Relaxed structures from a DFT study of amorphous Mo80Al20; melt-quenched

They can include metastable forms, forms that only their symmetry keeps from distorting, and reference structures, such as a clean host or a free molecule. Many lattices were held, and may come from another functional. Learned potentials proposed many of the starting structures, and made any amorphous part.

A cell of the glass (28 Al and 112 Mo atoms), relaxed in PBEsol with its volume free:
140
Lattice="12.9443 0 0 0 12.9443 0 0 0 12.9443" pbc="T T T"
Al 4.364 0.362 0.006
Mo 9.427 1.395 0.215
Mo 12.904 5.264 0.233
Mo 8.767 10.665 0.159
Mo 3.608 5.744 0.626
Mo 3.879 10.818 0.618
Mo 1.574 12.74 0.618
Mo 8.301 7.823 0.71
Mo 3.176 2.541 0.846
Mo 11.883 0.758 1.032
Mo 11.933 10.627 0.99
Mo 6.238 9.438 1.112
Mo 7.544 0.161 1.198
Al 7.404 5.286 1.179
Mo 11.392 7.582 1.188
Mo 1.507 7.095 1.626
Al 9.663 4.183 1.762
Mo 1.749 10.07 1.783
Al 3.905 8.374 1.861
Mo 1.794 4.294 2.027
Mo 7.516 2.687 2.104
Al 12.151 3.204 2.099
Mo 5.335 1.618 2.243
Mo 10.243 12.062 2.194
Mo 5.972 6.923 2.345
Al 5.461 11.856 2.447
Mo 3.196 0.157 2.491
Al 1.076 1.663 2.485
Al 9.995 9.312 2.525
Mo 5.023 4.354 2.593
Mo 11.961 5.715 2.631
Mo 7.885 11.035 2.587
Al 9.882 1.661 2.817
Mo 9.092 6.583 2.957
Mo 0.285 11.976 3.018
Mo 12.762 8.808 3.062
Al 7.593 8.694 3.447
Mo 3.654 6.241 3.541
Al 3.276 2.686 3.747
Mo 7.578 4.623 3.837
Al 7.494 0.442 3.853
Mo 3.353 11.05 3.864
Mo 2.47 8.398 4.009
Al 5.074 8.965 4.035
Mo 10.591 4.045 4.115
Al 1.123 5.977 4.084
Mo 11.917 1.036 4.318
Mo 11.026 7.353 4.387
Mo 11.185 10.811 4.402
Mo 6.044 2.602 4.598
Mo 1.726 0.538 4.785
Al 0.601 3.311 4.759
Mo 6.574 6.709 4.799
Mo 1.117 10.305 4.939
Mo 8.621 11.105 5.001
Mo 8.807 2.459 5.124
Mo 5.872 11.47 5.065
Mo 4.576 0.593 5.226
Al 4.627 4.582 5.462
Mo 9.046 8.547 5.623
Mo 9.24 5.458 5.832
Mo 12.237 5.613 5.958
Mo 1.299 7.722 6.035
Mo 4.374 7.252 6.124
Mo 11.259 2.909 6.248
Mo 12.035 8.883 6.22
Al 6.477 9.227 6.253
Mo 3.681 9.747 6.328
Mo 12.63 11.906 6.337
Mo 10.213 0.279 6.356
Al 2.786 2.48 6.41
Mo 7.337 0.757 6.473
Mo 2.348 5.354 6.644
Mo 6.951 4.179 6.688
Mo 2.499 11.943 6.65
Mo 0.37 1.244 7.04
Mo 7.079 6.878 7.206
Mo 10.407 10.44 7.321
Mo 10.26 7.253 7.467
Mo 7.836 11.191 7.464
Mo 5.324 2.414 7.609
Mo 5.301 11.845 7.57
Mo 8.774 2.833 7.749
Mo 0.539 3.856 7.661
Mo 0.756 9.844 7.878
Al 10.995 4.818 8.114
Mo 4.6 5.575 8.129
Al 2.843 7.87 8.11
Mo 0.064 6.808 8.219
Mo 3.538 0.682 8.419
Mo 8.3 8.803 8.538
Mo 11.174 2.192 8.646
Mo 9.244 0.028 8.732
Mo 8.418 5.585 8.713
Mo 5.494 9.379 8.731
Mo 2.795 3.06 9.028
Mo 3.112 10.409 9.047
Mo 11.609 12.287 8.981
Mo 6.562 0.803 9.137
Al 1.279 12.301 9.103
Mo 11.394 8.765 9.178
Al 2.101 5.495 9.313
Mo 0.579 1.874 9.786
Mo 6.725 3.781 9.781
Mo 6.239 7.112 9.803
Mo 7.007 11.143 9.901
Mo 9.639 10.435 10.143
Al 1.201 8.512 10.162
Mo 12.715 4.255 10.31
Mo 8.71 2.144 10.352
Mo 9.889 4.523 10.377
Mo 3.744 7.42 10.467
Mo 9.367 7.372 10.487
Mo 4.489 12.091 10.465
Mo 4.693 2.259 10.635
Mo 4.478 5 10.707
Mo 11.955 6.659 10.932
Al 12.471 10.392 10.856
Mo 11.068 1.454 10.963
Al 2.519 0.961 11.203
Mo 4.909 9.545 11.289
Mo 8.382 12.765 11.349
Mo 7.433 8.94 11.401
Mo 7.408 5.795 11.5
Mo 0.175 12.782 11.581
Mo 2.348 3.777 11.675
Mo 1.622 6.337 11.749
Mo 2.077 10.868 11.656
Mo 10.719 11.959 12.102
Mo 6.569 1.629 12.223
Mo 10.466 8.961 12.189
Mo 8.359 3.6 12.435
Al 6.254 11.515 12.428
Al 11.078 3.544 12.507
Al 2.881 8.49 12.624
Mo 0.526 2.434 12.729
Mo 5.551 7.167 12.67
Mo 5.5 3.855 12.844
Mo 0.33 8.588 12.755
Mo 9.916 5.988 12.862
